Relaxed structures: Fm-3m Au(111) on P2/c YTaO4(010)

11 cells of Au(111) on 3 of YTaO4(010), with [1-21] along [100]; the film is strained by +2.8% and −2.6% in the plane and −0.1% along its normal. The learned potential PET-MAD placed the film on the substrate, for up to three pairs of terminations. DFT then relaxed up to 6 Å on each side of the interface, with the rest of the substrate held and the rest of the film rigid, and the same atoms of each slab alone.

The interface (Au55O96Ta24Y24), relaxed in r2SCAN+rVV10:
199
Lattice="5.1082 0 0 1.8044 15.775 0 0 0 46.08" pbc="T T F"
O 3.682 0.232 6.571
O 1.727 2.405 6.57
O 4.283 5.491 6.571
O 2.329 7.664 6.57
O 4.885 10.749 6.571
O 2.93 12.922 6.57
Y 5.558 3.946 7.526
Y 6.159 9.204 7.526
Y 6.761 14.463 7.526
Ta 2.702 1.316 7.684
Ta 3.303 6.575 7.684
Ta 3.905 11.833 7.684
O 1.339 0.078 8.428
O 4.068 2.553 8.431
O 1.941 5.336 8.428
O 4.67 7.811 8.431
O 2.542 10.594 8.428
O 5.271 13.069 8.431
O 1.681 2.687 9.234
O 4.328 5.2 9.234
O 2.282 7.945 9.234
O 4.929 10.458 9.234
O 2.884 13.204 9.234
O 5.531 15.717 9.234
Ta 3.005 3.943 9.929
Ta 3.606 9.202 9.929
Ta 4.207 14.46 9.929
Y 0.15 1.316 10.282
Y 0.752 6.574 10.282
Y 1.353 11.832 10.282
O 4.177 3.128 11.117
O 1.831 4.76 11.115
O 4.779 8.386 11.117
O 2.433 10.018 11.115
O 5.38 13.644 11.117
O 3.034 15.276 11.115
O 3.886 0.522 12.02
O 1.523 2.107 12.02
O 4.488 5.78 12.02
O 2.124 7.366 12.02
O 5.089 11.039 12.02
O 2.726 12.624 12.02
Y 0.451 3.944 12.846
Y 1.053 9.202 12.846
Y 1.654 14.46 12.846
Ta 2.705 1.315 13.233
Ta 3.306 6.573 13.233
Ta 3.907 11.831 13.233
O 1.373 0.04 13.954
O 4.036 2.59 13.954
O 1.975 5.298 13.954
O 4.637 7.848 13.954
O 2.576 10.556 13.954
O 5.239 13.106 13.954
O 1.674 2.669 14.628
O 4.337 5.219 14.628
O 2.275 7.927 14.628
O 4.938 10.477 14.628
O 2.877 13.185 14.628
O 5.539 15.735 14.628
Ta 3.005 3.944 15.349
Ta 3.607 9.202 15.349
Ta 4.208 14.46 15.349
Y 0.15 1.315 15.736
Y 0.752 6.573 15.736
Y 1.353 11.831 15.736
O 4.187 3.151 16.563
O 1.823 4.736 16.563
O 4.788 8.409 16.563
O 2.425 9.995 16.563
O 5.39 13.668 16.563
O 3.026 15.253 16.563
O 3.886 0.522 17.451
O 1.523 2.107 17.451
O 4.488 5.78 17.451
O 2.124 7.366 17.451
O 5.089 11.039 17.451
O 2.726 12.624 17.451
Y 0.451 3.944 18.278
Y 1.053 9.202 18.278
Y 1.654 14.46 18.278
Ta 2.705 1.315 18.665
Ta 3.306 6.573 18.665
Ta 3.907 11.831 18.665
O 1.373 0.04 19.386
O 4.036 2.59 19.386
O 1.975 5.298 19.386
O 4.637 7.848 19.386
O 2.576 10.556 19.386
O 5.239 13.106 19.386
O 1.674 2.669 20.06
O 4.337 5.219 20.06
O 2.275 7.927 20.06
O 4.938 10.477 20.06
O 2.877 13.185 20.06
O 5.539 15.735 20.06
Ta 3.005 3.944 20.781
Ta 3.607 9.202 20.781
Ta 4.208 14.46 20.781
Y 0.15 1.315 21.168
Y 0.752 6.573 21.168
Y 1.353 11.831 21.168
O 4.187 3.151 21.995
O 1.823 4.736 21.995
O 4.788 8.409 21.995
O 2.425 9.995 21.995
O 5.39 13.668 21.995
O 3.026 15.253 21.995
O 3.881 0.508 22.908
O 1.533 2.127 22.912
O 4.478 5.761 22.91
O 2.13 7.38 22.907
O 5.079 11.018 22.895
O 2.736 12.645 22.895
Y 0.451 3.944 23.734
Y 6.155 9.199 23.726
Y 1.661 14.465 23.726
Ta 2.709 1.318 24.105
Ta 3.303 6.571 24.104
Ta 3.908 11.832 24.089
O 1.402 0.026 24.779
O 4.018 2.609 24.786
O 1.993 5.28 24.785
O 4.61 7.863 24.778
O 2.586 10.549 24.762
O 5.23 13.116 24.762
O 1.639 2.659 25.602
O 4.372 5.231 25.6
O 2.223 7.929 25.588
O 4.969 10.478 25.573
O 2.85 13.186 25.575
O 5.594 15.737 25.59
Ta 3.005 3.946 26.275
Ta 3.592 9.21 26.264
Ta 4.225 14.456 26.264
Y 1.355 11.832 26.547
Y 0.159 1.306 26.607
Y 5.852 6.586 26.603
O 4.018 2.931 27.429
O 1.995 4.964 27.428
O 4.576 8.18 27.421
O 2.605 10.254 27.407
O 5.218 13.415 27.406
O 3.241 15.485 27.423
Au 4.392 0.377 29.933
Au 1.759 1.822 29.941
Au 4.202 6.104 29.942
Au 1.571 7.545 29.932
Au 1.356 10.432 29.944
Au 6.396 13.271 29.942
Au 4.285 3.224 29.965
Au 1.66 4.7 29.966
Au 4.032 8.966 30.011
Au 3.879 11.853 29.958
Au 3.727 14.733 30.011
Au 3.464 1.737 32.336
Au 0.855 3.181 32.33
Au 3.348 4.6 32.318
Au 0.729 6.042 32.347
Au 3.216 7.466 32.344
Au 5.716 8.906 32.341
Au 3.074 10.337 32.336
Au 5.555 11.774 32.339
Au 2.929 13.21 32.339
Au 5.42 14.644 32.329
Au 0.977 0.314 32.356
Au 2.651 0.223 34.682
Au 5.137 1.657 34.682
Au 2.515 3.091 34.682
Au 5.001 4.525 34.682
Au 2.378 5.959 34.682
Au 4.864 7.393 34.682
Au 2.242 8.827 34.682
Au 4.728 10.261 34.682
Au 2.106 11.695 34.682
Au 4.592 13.129 34.682
Au 1.97 14.564 34.682
Au 4.35 0.207 37.048
Au 1.728 1.641 37.048
Au 4.214 3.075 37.048
Au 1.591 4.509 37.048
Au 4.077 5.943 37.048
Au 1.455 7.377 37.048
Au 3.941 8.812 37.048
Au 1.319 10.246 37.048
Au 3.805 11.68 37.048
Au 6.291 13.114 37.048
Au 3.668 14.548 37.048
Au 0.939 0.195 39.472
Au 3.425 1.63 39.472
Au 0.803 3.064 39.472
Au 3.289 4.498 39.472
Au 5.775 5.932 39.472
Au 3.153 7.366 39.472
Au 5.639 8.8 39.472
Au 3.016 10.234 39.472
Au 5.502 11.668 39.472
Au 2.88 13.102 39.472
Au 5.366 14.536 39.472

The strained slab of Fm-3m Au(111) alone (Au55), relaxed in r2SCAN+rVV10:
55
Lattice="5.1082 0 0 1.8044 15.775 0 0 0 23.04" pbc="T T F"
Au 4.427 0.397 6.787
Au 1.805 1.832 6.786
Au 4.292 3.265 6.786
Au 1.671 4.7 6.785
Au 4.16 6.132 6.786
Au 1.538 7.567 6.787
Au 4.024 9 6.788
Au 1.399 10.436 6.791
Au 3.884 11.87 6.789
Au 6.369 13.304 6.789
Au 3.746 14.739 6.789
Au 1.006 0.346 9.182
Au 3.492 1.779 9.181
Au 0.87 3.213 9.181
Au 3.357 4.646 9.181
Au 0.736 6.08 9.182
Au 3.223 7.514 9.182
Au 5.709 8.948 9.182
Au 3.087 10.382 9.182
Au 5.571 11.817 9.183
Au 2.948 13.252 9.182
Au 5.433 14.686 9.182
Au 2.683 0.289 11.528
Au 5.169 1.723 11.528
Au 2.546 3.157 11.528
Au 5.032 4.591 11.528
Au 2.41 6.025 11.528
Au 4.896 7.459 11.528
Au 2.274 8.893 11.528
Au 4.76 10.327 11.528
Au 2.138 11.762 11.528
Au 4.623 13.196 11.528
Au 2.001 14.63 11.528
Au 4.382 0.273 13.894
Au 1.759 1.707 13.894
Au 4.245 3.141 13.894
Au 1.623 4.575 13.894
Au 4.109 6.01 13.894
Au 1.487 7.444 13.894
Au 3.973 8.878 13.894
Au 1.35 10.312 13.894
Au 3.836 11.746 13.894
Au 6.322 13.18 13.894
Au 3.7 14.614 13.894
Au 0.971 0.262 16.318
Au 3.457 1.696 16.318
Au 0.835 3.13 16.318
Au 3.321 4.564 16.318
Au 0.699 5.998 16.318
Au 3.184 7.432 16.318
Au 5.67 8.866 16.318
Au 3.048 10.3 16.318
Au 5.534 11.734 16.318
Au 2.912 13.168 16.318
Au 5.398 14.603 16.318
